Relaxed structures: Ti6In2N

In Ti6In2N, one In atom in 8 was replaced by Ga, Sn or Pb. All runs used one cell of 36 atoms, in which the atoms and the lattice relaxed.

Ti6In2N (P4/mmm), relaxed in r2SCAN+SOC:
{"group": "P4/mmm", "cell": {"a": 4.167, "c": 8.338}, "sites": [["In", "2h", 0.5, 0.5, 0.2517], ["N", "1a", 0, 0, 0], ["Ti", "2e", 0, 0.5, 0.5], ["Ti", "2f", 0, 0.5, 0], ["Ti", "2g", 0, 0, 0.2578]]}

Ga substituting for In in Ti6In2N (P4/mmm), 1 in 8, relaxed in r2SCAN:
{"group": "I4mm", "cell": {"a": 8.33, "c": 16.515}, "sites": [["Ga", "2a", 0, 0, 0.3756], ["In", "2a", 0, 0, 0.1243], ["In", "2a", 0, 0, 0.6276], ["In", "2a", 0, 0, 0.8736], ["In", "4b", 0, 0.5, 0.1222], ["In", "4b", 0, 0.5, 0.3777], ["N", "8c", 0.2495, 0.2495, 0.7501], ["Ti", "8c", 0.2422, 0.2422, 0.3796], ["Ti", "8c", 0.2496, 0.2496, 0.1204], ["Ti", "8d", 0, 0.2359, 0.4985], ["Ti", "8d", 0, 0.2442, 0.9986], ["Ti", "8d", 0, 0.2454, 0.2522], ["Ti", "8d", 0, 0.2539, 0.7505]]}

Ga substituting for In in Ti6In2N (P4/mmm), 1 in 8, relaxed in PBEsol:
{"group": "I4mm", "cell": {"a": 8.271, "c": 16.311}, "sites": [["Ga", "2a", 0, 0, 0.375], ["In", "2a", 0, 0, 0.1249], ["In", "2a", 0, 0, 0.6281], ["In", "2a", 0, 0, 0.8731], ["In", "4b", 0, 0.5, 0.1223], ["In", "4b", 0, 0.5, 0.3776], ["N", "8c", 0.2496, 0.2496, 0.75], ["Ti", "8c", 0.2432, 0.2432, 0.3796], ["Ti", "8c", 0.2495, 0.2495, 0.1204], ["Ti", "8d", 0, 0.2361, 0.4983], ["Ti", "8d", 0, 0.2439, 0.9987], ["Ti", "8d", 0, 0.2456, 0.2522], ["Ti", "8d", 0, 0.2541, 0.7506]]}

Ga substituting for In in Ti6In2N (P4/mmm), 1 in 8, relaxed in r2SCAN+SOC:
{"group": "I4mm", "cell": {"a": 8.33, "c": 16.516}, "sites": [["Ga", "2a", 0, 0, 0.3755], ["In", "2a", 0, 0, 0.1243], ["In", "2a", 0, 0, 0.6276], ["In", "2a", 0, 0, 0.8737], ["In", "4b", 0, 0.5, 0.1221], ["In", "4b", 0, 0.5, 0.3777], ["N", "8c", 0.2495, 0.2495, 0.7501], ["Ti", "8c", 0.2422, 0.2422, 0.3795], ["Ti", "8c", 0.2496, 0.2496, 0.1204], ["Ti", "8d", 0, 0.2359, 0.4985], ["Ti", "8d", 0, 0.2443, 0.9986], ["Ti", "8d", 0, 0.2455, 0.2521], ["Ti", "8d", 0, 0.2539, 0.7506]]}

Sn substituting for In in Ti6In2N (P4/mmm), 1 in 8, relaxed in r2SCAN:
{"group": "I4mm", "cell": {"a": 8.333, "c": 16.684}, "sites": [["In", "2a", 0, 0, 0.1236], ["In", "2a", 0, 0, 0.6252], ["In", "2a", 0, 0, 0.8754], ["In", "4b", 0, 0.5, 0.1236], ["In", "4b", 0, 0.5, 0.3763], ["N", "8c", 0.2493, 0.2493, 0.7499], ["Sn", "2a", 0, 0, 0.3768], ["Ti", "8c", 0.2488, 0.2488, 0.379], ["Ti", "8c", 0.2495, 0.2495, 0.1213], ["Ti", "8d", 0, 0.2469, 0.4997], ["Ti", "8d", 0, 0.2487, 0.2502], ["Ti", "8d", 0, 0.2491, 0.9994], ["Ti", "8d", 0, 0.2515, 0.7503]]}

Sn substituting for In in Ti6In2N (P4/mmm), 1 in 8, relaxed in PBEsol:
{"group": "I4mm", "cell": {"a": 8.278, "c": 16.458}, "sites": [["In", "2a", 0, 0, 0.1238], ["In", "2a", 0, 0, 0.6254], ["In", "2a", 0, 0, 0.8752], ["In", "4b", 0, 0.5, 0.124], ["In", "4b", 0, 0.5, 0.3759], ["N", "8c", 0.2494, 0.2494, 0.7499], ["Sn", "2a", 0, 0, 0.3766], ["Ti", "8c", 0.2489, 0.2489, 0.3791], ["Ti", "8c", 0.2495, 0.2495, 0.1212], ["Ti", "8d", 0, 0.2477, 0.4997], ["Ti", "8d", 0, 0.2487, 0.2502], ["Ti", "8d", 0, 0.2494, 0.9994], ["Ti", "8d", 0, 0.2513, 0.7502]]}

Sn substituting for In in Ti6In2N (P4/mmm), 1 in 8, relaxed in r2SCAN+SOC:
{"group": "I4mm", "cell": {"a": 8.333, "c": 16.679}, "sites": [["In", "2a", 0, 0, 0.1236], ["In", "2a", 0, 0, 0.6252], ["In", "2a", 0, 0, 0.8754], ["In", "4b", 0, 0.5, 0.1236], ["In", "4b", 0, 0.5, 0.3763], ["N", "8c", 0.2493, 0.2493, 0.7499], ["Sn", "2a", 0, 0, 0.3768], ["Ti", "8c", 0.2488, 0.2488, 0.3789], ["Ti", "8c", 0.2496, 0.2496, 0.1214], ["Ti", "8d", 0, 0.2469, 0.4997], ["Ti", "8d", 0, 0.2487, 0.2502], ["Ti", "8d", 0, 0.249, 0.9994], ["Ti", "8d", 0, 0.2514, 0.7503]]}

Pb substituting for In in Ti6In2N (P4/mmm), 1 in 8, relaxed in r2SCAN:
{"group": "I4mm", "cell": {"a": 8.343, "c": 16.697}, "sites": [["In", "2a", 0, 0, 0.1233], ["In", "2a", 0, 0, 0.6234], ["In", "2a", 0, 0, 0.8765], ["In", "4b", 0, 0.5, 0.1247], ["In", "4b", 0, 0.5, 0.3753], ["N", "8c", 0.2499, 0.2499, 0.7501], ["Pb", "2a", 0, 0, 0.3774], ["Ti", "8c", 0.2479, 0.2479, 0.879], ["Ti", "8c", 0.2496, 0.2496, 0.6213], ["Ti", "8d", 0, 0.2495, 0.75], ["Ti", "8d", 0, 0.2504, 0.2493], ["Ti", "8d", 0, 0.2527, 0], ["Ti", "8d", 0, 0.2543, 0.5002]]}

Pb substituting for In in Ti6In2N (P4/mmm), 1 in 8, relaxed in PBEsol:
{"group": "I4mm", "cell": {"a": 8.287, "c": 16.474}, "sites": [["In", "2a", 0, 0, 0.1236], ["In", "2a", 0, 0, 0.6236], ["In", "2a", 0, 0, 0.8761], ["In", "4b", 0, 0.5, 0.125], ["In", "4b", 0, 0.5, 0.375], ["N", "8c", 0.2498, 0.2498, 0.7501], ["Pb", "2a", 0, 0, 0.3771], ["Ti", "8c", 0.2482, 0.2482, 0.8791], ["Ti", "8c", 0.2497, 0.2497, 0.6212], ["Ti", "8d", 0, 0.2495, 0.7499], ["Ti", "8d", 0, 0.2503, 0.2494], ["Ti", "8d", 0, 0.2523, 0.9999], ["Ti", "8d", 0, 0.2542, 0.5003]]}

Pb substituting for In in Ti6In2N (P4/mmm), 1 in 8, relaxed in r2SCAN+SOC:
{"group": "I4mm", "cell": {"a": 8.343, "c": 16.688}, "sites": [["In", "2a", 0, 0, 0.1232], ["In", "2a", 0, 0, 0.6233], ["In", "2a", 0, 0, 0.8765], ["In", "4b", 0, 0.5, 0.1248], ["In", "4b", 0, 0.5, 0.3752], ["N", "8c", 0.25, 0.25, 0.7501], ["Pb", "2a", 0, 0, 0.3775], ["Ti", "8c", 0.248, 0.248, 0.879], ["Ti", "8c", 0.2495, 0.2495, 0.6213], ["Ti", "8d", 0, 0.2494, 0.75], ["Ti", "8d", 0, 0.2503, 0.2494], ["Ti", "8d", 0, 0.2529, 0], ["Ti", "8d", 0, 0.2546, 0.5001]]}
